Relaxed point defects in AsSbAl2 (I-42d)

Each is one defect in a periodic cell, named by the atoms that it adds and removes. Nearby atoms may have rearranged, and its site needn't be the most stable one. Unless it was free, the lattice is the bulk crystal's, which may come from another functional.

One interstitial Sb atom (Al24As12Sb13, charge +1), loosely relaxed in r2SCAN+rVV10:
49
Lattice="2.958 -8.874 -5.8886 2.958 8.874 -5.8886 8.874 -2.958 5.8886" pbc="T T T"
As 6.054 -2.947 -8.843
Sb 8.89 0.005 -8.808
Al 4.53 1.632 -7.356
Al 4.611 -4.164 -7.309
Al 7.471 -1.646 -7.305
As 3.051 -2.948 -5.914
Sb 5.976 -0.012 -5.88
As 3.012 2.9 -5.907
Sb 5.815 5.808 -5.924
Sb 6.001 -5.86 -5.839
As 8.95 -2.963 -5.845
As 8.82 2.974 -5.849
Al 9.114 -7.479 -4.477
Al 4.35 -7.353 -4.423
Al 4.367 -1.509 -4.42
Al 10.262 -1.466 -4.397
Al 7.579 1.459 -4.385
Al 4.301 4.334 -4.402
Al 7.576 -4.349 -4.349
Al 13.684 -4.304 -4.333
As 3.017 -5.915 -2.965
As 2.958 -0.1 -3.037
Sb 5.969 -2.899 -2.887
Sb 11.905 -2.948 -2.937
As 8.941 0.016 -2.942
Sb 5.945 2.9 -2.886
As 8.777 -5.821 -2.796
Al 4.258 1.338 -1.589
Al 10.555 1.32 -1.589
Al 10.314 -10.505 -1.481
Al 4.463 -4.574 -1.49
Al 10.457 -4.58 -1.456
Al 1.492 -1.337 -1.505
Al 7.405 4.591 -1.457
Al 7.332 -7.219 -1.381
Al 7.444 -1.203 -1.384
As 5.434 -0.251 -0.2
Sb 9.331 3.259 -0.212
Sb 8.902 -8.849 -0.008
Sb 8.868 -2.984 -0.036
As 0.091 0.087 -0.049
Sb 8.503 0.805 0.713
Al 10.63 -7.412 1.403
Al 7.26 -4.462 1.45
Al 10.572 -1.584 1.419
Al 4.415 -1.648 1.506
Sb 9 -5.92 2.807
As 5.926 -2.977 2.915
Sb 9.228 -0.148 3.201

One interstitial Sb atom (Al24As12Sb13, charge +3), relaxed in r2SCAN+rVV10:
49
Lattice="2.958 -8.874 -5.8886 2.958 8.874 -5.8886 8.874 -2.958 5.8886" pbc="T T T"
As 5.962 -2.926 -8.823
As 5.905 2.971 -8.815
Al 7.43 -1.599 -7.36
Al 4.454 1.609 -7.381
Al 4.528 -4.211 -7.341
As 2.982 -8.853 -5.877
Sb 5.912 -5.931 -5.888
As 2.985 -2.954 -5.918
As 8.871 -2.936 -5.884
Sb 5.937 0.012 -5.887
As 2.977 2.944 -5.851
As 8.871 2.969 -5.875
Sb 5.936 5.91 -5.857
Al 7.536 -4.411 -4.459
Al 4.293 -1.473 -4.46
Al 10.246 -1.498 -4.452
Al 4.276 -7.373 -4.386
Al 13.548 -4.398 -4.37
Al 7.551 1.505 -4.422
Al 4.299 4.472 -4.374
Al 10.074 -7.219 -4.275
Sb 5.821 -3.047 -3.017
Sb 11.854 -2.953 -2.964
As 8.937 0.021 -2.979
Sb 5.918 2.95 -2.954
Sb 5.934 -8.837 -2.945
As 8.784 -5.79 -2.852
As 8.856 5.905 -2.915
As 3.072 -0.081 -2.836
Al 7.29 -1.433 -1.644
Al 10.532 1.491 -1.644
Al 10.428 -4.58 -1.493
Al 7.318 4.625 -1.501
Al 10.292 -10.579 -1.407
Al 7.372 -7.226 -1.439
Al 4.406 -4.62 -1.432
Al 1.517 -1.311 -1.391
Al 4.484 1.367 -1.446
Sb 8.895 -8.836 -0.002
Sb 8.877 -3.013 0.017
As 5.936 0.014 0.048
Sb 8.897 3.071 0.007
Sb 8.91 0.031 0.098
Al 10.575 -7.402 1.442
Al 7.173 -4.431 1.5
Al 4.589 -1.486 1.525
Al 10.627 -1.617 1.647
Sb 9.015 -5.782 2.834
Sb 8.84 0.029 3.08

One interstitial Sb atom (Al24As12Sb13, charge -1), loosely relaxed in r2SCAN+rVV10:
49
Lattice="2.958 -8.874 -5.8886 2.958 8.874 -5.8886 8.874 -2.958 5.8886" pbc="T T T"
As 5.903 -2.902 -8.769
Al 4.113 1.91 -7.595
Al 4.416 -4.26 -7.355
Al 7.39 -1.582 -7.294
Sb 6.367 1.033 -6.865
As 8.9 -3.025 -5.96
Sb 11.766 -0.023 -5.974
Sb 5.87 -5.923 -5.897
As 14.771 -2.979 -5.865
Sb 5.96 5.845 -5.864
As 2.941 3.039 -5.78
Sb 6.316 -0.906 -4.862
Al 10.137 -1.482 -4.49
Al 4.222 -7.394 -4.389
Al 7.478 -4.402 -4.425
Al 13.457 -4.419 -4.375
Al 7.621 1.462 -4.377
Al 4.304 4.499 -4.322
Al 4.003 -1.722 -4.176
As 2.808 -5.759 -3.181
Sb 5.962 -8.928 -3.04
As 8.84 -5.903 -2.999
Sb 11.747 -2.93 -3.022
As 2.873 0.02 -2.894
As 8.984 -0.001 -2.883
Sb 5.93 2.926 -2.943
Sb 5.743 -3.245 -2.718
Al 7.334 -1.351 -1.609
Al 10.358 -10.522 -1.466
Al 7.371 -7.238 -1.529
Al 10.276 -4.526 -1.542
Al 4.425 1.328 -1.475
Al 7.455 4.548 -1.488
Al 1.493 -1.351 -1.389
Al 10.401 1.335 -1.409
Al 4.276 -5.015 -1.269
As 11.751 -5.851 -0.115
As 5.944 -0.007 -0.078
Sb 8.863 -2.891 -0.034
Sb 8.904 2.959 0.013
As 6.094 -5.927 0.135
Al 10.38 -7.286 1.278
Al 4.687 -1.504 1.412
Al 7.221 1.487 1.436
Al 7.356 -4.388 1.518
Al 10.476 -1.458 1.476
As 5.955 -2.969 2.934
Sb 8.844 0.021 2.945
Sb 8.914 -5.903 2.985

One interstitial Sb atom (Al24As12Sb13, charge -3), loosely relaxed in r2SCAN+rVV10:
49
Lattice="2.958 -8.874 -5.8886 2.958 8.874 -5.8886 8.874 -2.958 5.8886" pbc="T T T"
As 5.998 -2.856 -8.778
Al 4.739 1.425 -7.672
Al 4.375 -4.278 -7.535
Al 7.466 -1.509 -7.356
As 3.304 2.684 -6.264
Sb 5.909 -5.881 -6.048
As 3.006 -2.912 -5.923
As 8.836 -2.856 -5.876
Sb 6.007 0.023 -5.86
Sb 5.865 5.862 -5.887
As 3.008 8.764 -5.892
Sb 11.73 -0.034 -5.763
Al 4.382 -7.414 -4.558
Al 3.973 4.397 -4.556
Al 13.453 -4.571 -4.506
Al 7.484 -4.378 -4.49
Al 4.293 -1.435 -4.437
Al 10.098 -1.452 -4.261
Al 7.569 1.551 -4.348
As 3.11 -5.903 -3.121
Sb 11.862 -3.037 -3.054
Sb 5.795 3.051 -3.072
Sb 5.987 -8.799 -2.976
As 8.847 -5.82 -3.042
As 8.799 5.878 -3.048
Sb 5.917 -2.912 -2.942
As 3.014 -0.014 -2.924
Sb 11.824 2.875 -2.909
As 8.858 0.089 -2.816
Sb 10.977 -8.665 -2.152
Al 7.198 4.736 -1.59
Al 7.478 -7.181 -1.472
Al 4.438 -4.583 -1.486
Al 10.362 -4.599 -1.507
Al 1.51 -1.369 -1.523
Al 4.514 1.359 -1.51
Al 7.409 -1.291 -1.411
Al 10.049 -10.877 -1.188
Al 10.406 1.3 -1.184
Sb 8.69 3.155 -0.224
As 5.92 -5.911 -0.027
Sb 8.884 -3.003 0.001
As 5.934 0.044 0.008
Al 10.869 -1.693 1.161
Al 10.532 -7.364 1.419
Al 4.58 -1.452 1.407
Al 7.264 -4.498 1.492
Al 7.288 1.548 1.462
Sb 9.909 0.645 1.621

One interstitial Sb atom (Al24As12Sb13, charge +2, atomic moments summing to 0.5 μB), relaxed in r2SCAN+rVV10:
49
Lattice="2.958 -8.874 -5.8886 2.958 8.874 -5.8886 8.874 -2.958 5.8886" pbc="T T T"
As 5.995 -2.954 -8.828
Al 4.497 -4.192 -7.358
Al 4.57 1.618 -7.374
Al 7.444 -1.631 -7.333
As 2.971 -8.86 -5.888
Sb 5.888 -5.886 -5.897
As 8.909 -2.953 -5.867
Sb 5.974 -0.019 -5.864
As 3.157 2.947 -5.877
As 8.859 2.971 -5.872
Al 4.279 -1.465 -4.456
Al 4.285 -7.373 -4.417
Al 7.537 -4.406 -4.448
Al 13.564 -4.408 -4.351
Al 10.255 -1.498 -4.412
Al 7.581 1.485 -4.393
Al 4.385 4.444 -4.369
Al 10.019 -7.286 -4.337
As 2.985 -5.888 -2.968
Sb 5.844 -3.005 -3.008
Sb 5.9 -8.835 -2.923
As 8.794 -5.811 -2.874
Sb 11.9 -2.935 -2.931
As 3.002 -0.057 -2.897
As 8.951 0.013 -2.936
Sb 5.948 2.918 -2.905
As 8.835 5.914 -2.935
Al 7.225 -1.351 -1.571
Al 4.423 -4.601 -1.453
Al 10.407 -4.557 -1.507
Al 4.378 1.371 -1.471
Al 10.587 1.402 -1.538
Al 7.362 4.598 -1.475
Al 10.279 -10.577 -1.42
Al 7.368 -7.22 -1.44
Al 1.49 -1.315 -1.429
Sb 8.883 -8.842 0.001
As 11.836 -5.886 -0.036
Sb 2.971 -2.954 0.004
Sb 8.848 -3 -0.003
As 5.761 0.023 0.021
Sb 8.927 3.051 0.035
Sb 8.879 0.031 0.141
Al 10.56 -7.387 1.438
Al 7.177 -4.43 1.498
Al 4.524 -1.476 1.519
Al 10.673 -1.545 1.521
Sb 8.964 -5.825 2.856
Sb 8.825 0.027 3.078

One interstitial Al atom (Al49As24Sb24, charge +3), loosely relaxed in r2SCAN+rVV10:
97
Lattice="-8.874 -8.874 -5.8886 8.874 -8.874 -5.8886 5.916 -5.916 11.7772" pbc="T T T"
Al 1.315 -16.25 -10.298
As 0.001 -14.784 -8.824
Al -1.478 -16.095 -7.361
Al 1.454 -13.455 -7.344
As -2.956 -14.786 -5.888
As 2.932 -14.808 -5.898
Sb -5.877 -11.793 -5.928
Sb -0.012 -11.822 -5.876
Sb 5.848 -11.82 -5.939
As 2.94 -8.856 -5.859
Al 4.276 -19.248 -4.4
Al 1.615 -16.274 -4.412
Al -1.639 -13.311 -4.414
Al 4.164 -13.311 -4.413
Al 7.432 -13.315 -4.413
Al -4.249 -10.348 -4.408
Al 1.615 -10.347 -4.411
Al 7.529 -10.227 -4.435
Al -1.64 -7.4 -4.44
Al 4.276 -7.369 -4.423
As 2.941 -17.764 -2.958
As 8.849 -11.825 -2.964
Sb -5.926 -8.887 -2.963
As -2.993 -5.945 -2.969
Sb -0.014 -14.798 -2.947
Sb 5.851 -14.798 -2.881
As -2.953 -11.833 -2.938
As 2.932 -11.814 -2.926
Sb -0.027 -8.865 -2.932
Sb 5.877 -8.856 -2.921
As 2.964 -5.887 -2.945
Al -1.498 -4.604 -1.598
Al 1.46 -19.074 -1.46
Al -4.405 -13.151 -1.458
Al 1.453 -13.165 -1.478
Al -1.478 -10.526 -1.462
Al 4.409 -10.502 -1.462
Al 1.543 -7.285 -1.535
Al -4.463 -7.244 -1.477
Al 4.464 -4.596 -1.481
Al 4.318 -16.559 -1.351
Al 10.414 -10.462 -1.401
Al 7.375 -13.138 -1.334
Sb 2.957 -20.69 0.007
As 5.934 -17.763 0.015
As -0.002 -17.739 0
Sb 2.959 -14.77 0.006
Sb 8.882 -14.806 0.026
As -0.005 -11.839 0.003
As 5.876 -11.8 0.034
Sb -2.999 -8.89 -0.014
Sb 2.949 -8.863 0.033
Sb 8.847 -8.883 0.002
As -0.021 -5.921 0.03
Al 4.588 -19.229 1.492
Al 1.317 -16.277 1.474
Al 7.218 -16.259 1.492
Al -1.318 -13.319 1.473
Al 4.592 -13.317 1.502
Al 10.504 -13.298 1.487
Al 1.316 -10.377 1.474
Al 7.232 -10.349 1.502
Al -1.347 -7.519 1.497
Al 4.626 -7.398 1.472
Al 1.505 -4.433 1.477
Sb 8.87 -17.765 2.947
Sb 2.962 -17.735 2.945
As 0.007 -14.789 2.941
As 11.843 -14.783 2.943
Sb -2.957 -11.843 2.943
As 5.918 -14.788 2.96
Sb 2.952 -11.834 2.957
Sb 8.87 -11.835 2.951
As 0.007 -8.899 2.971
As 5.916 -8.873 2.957
Sb 2.997 -5.95 2.99
Al 10.23 -15.982 4.312
Al -1.478 -16.091 4.403
Al 4.434 -16.106 4.42
Al 1.476 -13.476 4.42
Al 7.38 -13.455 4.422
Al 13.293 -13.441 4.418
Al -1.491 -10.221 4.42
Al 4.436 -10.195 4.414
Al 1.475 -7.567 4.43
Al 7.392 -7.557 4.422
As -2.952 -14.761 5.865
As 2.955 -14.791 5.885
Sb -0.002 -11.838 5.89
Sb 5.911 -11.823 5.898
As 2.957 -8.877 5.888
Sb 5.923 -5.925 5.901
As 2.968 -2.982 5.896
Al 1.631 -10.349 7.341
Al 7.556 -10.348 7.343
Al 4.268 -7.396 7.347
Sb 5.925 -8.858 8.82

Sb in place of one Al atom (Al47As24Sb25, charge +2), relaxed in r2SCAN+rVV10:
96
Lattice="-8.874 -8.874 -5.8886 8.874 -8.874 -5.8886 5.916 -5.916 11.7772" pbc="T T T"
Sb 1.352 -16.262 -10.309
As -0.082 -14.675 -8.749
Al -1.525 -16.148 -7.319
Al 1.531 -13.418 -7.312
Sb -0.001 -17.737 -5.868
As 2.961 -14.777 -5.861
Sb -0.015 -11.826 -5.876
Sb 5.904 -11.828 -5.902
Al -4.233 -10.396 -4.473
Al 4.259 -19.214 -4.42
Al 1.635 -16.261 -4.395
Al -1.642 -13.32 -4.411
Al 4.281 -13.29 -4.394
Al 7.504 -10.391 -4.366
Al 1.642 -10.346 -4.415
Al -1.617 -7.391 -4.419
Al 4.255 -7.393 -4.418
As 2.957 -17.743 -2.939
Sb -0.006 -14.785 -2.937
Sb 5.917 -14.785 -2.95
As -2.959 -11.833 -2.937
As 2.952 -11.821 -2.939
As 8.87 -11.844 -2.94
Sb -0.001 -8.874 -2.945
Sb 5.893 -8.866 -2.944
As -2.937 -5.908 -2.947
As 2.951 -5.914 -2.943
Sb -5.798 -8.949 -2.827
Al 1.465 -19.06 -1.484
Al 4.426 -16.406 -1.483
Al -4.444 -13.155 -1.474
Al 7.377 -13.154 -1.462
Al 1.478 -13.148 -1.474
Al -1.474 -10.508 -1.479
Al 4.424 -10.512 -1.46
Al 1.479 -7.238 -1.474
Al -1.467 -4.585 -1.464
Al 4.432 -4.605 -1.477
Al 10.295 -10.545 -1.428
Al -4.388 -7.158 -1.42
As 5.912 -17.723 -0.007
Sb 2.958 -14.779 0
Sb 8.872 -14.784 -0.005
As -5.916 -11.83 -0.002
As -0.002 -11.827 -0.008
As 5.91 -11.823 0.004
Sb -2.961 -8.882 -0.001
Sb 2.954 -8.868 0.002
As 0 -5.916 -0.007
As 5.9 -5.91 0.009
Sb 2.948 -2.97 0.005
Al 4.546 -19.176 1.416
Al 1.326 -16.279 1.44
Al -1.321 -13.309 1.446
Al 7.23 -16.243 1.465
Al 4.594 -13.309 1.47
Al 10.498 -13.303 1.467
Al 7.224 -10.356 1.482
Al 1.309 -10.347 1.457
Al -1.324 -7.38 1.466
Al 4.587 -7.399 1.479
Al 1.312 -4.452 1.476
Sb 8.865 -17.726 2.937
As 0.006 -14.793 2.912
As 5.914 -14.78 2.944
As 11.82 -14.788 2.933
Sb -2.96 -11.832 2.921
Sb 2.948 -11.814 2.938
Sb 8.871 -11.828 2.943
As -0.001 -8.867 2.934
As 5.914 -8.87 2.945
Sb 2.956 -5.913 2.946
Sb 2.944 -17.742 2.954
Al -1.426 -16.154 4.36
Al 4.45 -16.112 4.402
Al 10.348 -16.092 4.418
Al 1.529 -13.537 4.359
Al 7.393 -13.462 4.413
Al 13.264 -13.42 4.372
Al 4.443 -10.192 4.414
Al -1.537 -10.146 4.366
Al 7.391 -7.556 4.413
Al 1.469 -7.541 4.41
Sb 0.117 -11.746 5.766
As 2.979 -14.789 5.886
As 8.864 -14.786 5.883
Sb 5.916 -11.824 5.887
Sb 11.808 -11.831 5.889
As 2.956 -8.865 5.872
As 8.866 -8.878 5.882
Sb 5.912 -5.916 5.882
Al 4.272 -7.381 7.35
Al 7.558 -10.354 7.356
Al 1.684 -10.298 7.411
Sb 5.9 -8.873 8.818
As 5.836 -6.019 11.688

Al in place of one Sb atom (Al49As24Sb23, charge -2), relaxed in r2SCAN+rVV10:
96
Lattice="-8.874 -8.874 -5.8886 8.874 -8.874 -5.8886 5.916 -5.916 11.7772" pbc="T T T"
As 0.001 -17.739 -11.762
Al 1.324 -16.267 -10.27
As -0.02 -14.779 -8.843
Al 1.475 -13.498 -7.362
Al -1.368 -16.173 -7.255
Al 0.003 -17.746 -5.89
As 2.961 -14.784 -5.876
Sb -0.005 -11.85 -5.887
Sb 5.935 -11.816 -5.876
As 2.948 -8.878 -5.891
Al 1.575 -16.377 -4.524
Al 4.248 -19.229 -4.413
Al -1.647 -13.339 -4.412
Al 4.278 -13.307 -4.433
Al 1.639 -10.372 -4.424
Al -4.289 -10.338 -4.404
Al 7.56 -10.344 -4.379
Al -1.638 -7.397 -4.419
Al 4.29 -7.418 -4.411
Sb 0.027 -14.805 -2.973
As 8.898 -11.841 -2.951
As 2.968 -17.727 -2.937
Sb 5.916 -14.781 -2.946
As -2.959 -11.836 -2.945
As 2.961 -11.837 -2.94
Sb -5.933 -8.904 -2.919
Sb -0.001 -8.888 -2.95
Sb 5.933 -8.843 -2.917
As -2.962 -5.92 -2.944
As 2.961 -5.917 -2.949
Al 1.483 -19.075 -1.506
Al 4.441 -16.431 -1.477
Al -4.438 -13.154 -1.463
Al 1.458 -13.162 -1.486
Al 7.391 -13.123 -1.481
Al -1.49 -10.513 -1.466
Al 4.461 -10.517 -1.48
Al 1.486 -7.251 -1.481
Al -4.466 -7.235 -1.476
Al -1.485 -4.594 -1.471
Al 4.432 -4.594 -1.46
Al 10.244 -10.448 -1.367
As 5.932 -17.729 -0.002
Sb -2.943 -14.8 -0.009
Sb 2.946 -14.795 -0.003
Sb 8.878 -14.765 0.001
As -5.911 -11.834 -0.017
As 0.001 -11.825 0.008
As 5.912 -11.834 0.014
Sb -2.973 -8.876 0.002
Sb 2.974 -8.874 0.002
As 0 -5.932 -0.017
As 5.909 -5.913 -0.019
Sb 2.948 -2.95 0.004
Al 7.302 -10.243 1.362
Al 4.613 -19.221 1.459
Al 1.313 -16.281 1.461
Al 7.252 -16.256 1.47
Al -1.325 -13.31 1.474
Al 4.593 -13.311 1.453
Al 10.519 -13.278 1.479
Al 1.326 -10.342 1.471
Al -1.333 -7.396 1.466
Al 4.623 -7.392 1.479
Al 1.305 -4.444 1.467
Sb 2.955 -17.753 2.94
As 0.001 -14.793 2.945
As 5.915 -14.786 2.939
As 11.834 -14.781 2.949
Sb -2.962 -11.828 2.945
Sb 2.961 -11.829 2.943
Sb 8.844 -11.814 2.918
As 0.001 -8.866 2.946
Sb 2.962 -5.917 2.938
Sb 8.866 -17.746 2.96
As 5.908 -8.898 2.951
Al -1.488 -16.103 4.427
Al 4.446 -16.119 4.41
Al 10.36 -16.11 4.422
Al 1.482 -13.466 4.415
Al 7.411 -13.459 4.399
Al 13.312 -13.464 4.43
Al -1.475 -10.195 4.419
Al 4.43 -10.175 4.423
Al 7.4 -7.556 4.38
Al 1.475 -7.535 4.421
As 2.963 -14.797 5.881
Sb 0 -11.837 5.898
Sb 5.911 -11.834 5.886
Sb 11.825 -11.826 5.89
As 2.944 -8.866 5.902
As 8.872 -8.882 5.871
Al 7.556 -10.355 7.351
Al 1.628 -10.348 7.371
Al 4.28 -7.384 7.361
Sb 5.917 -8.874 8.831
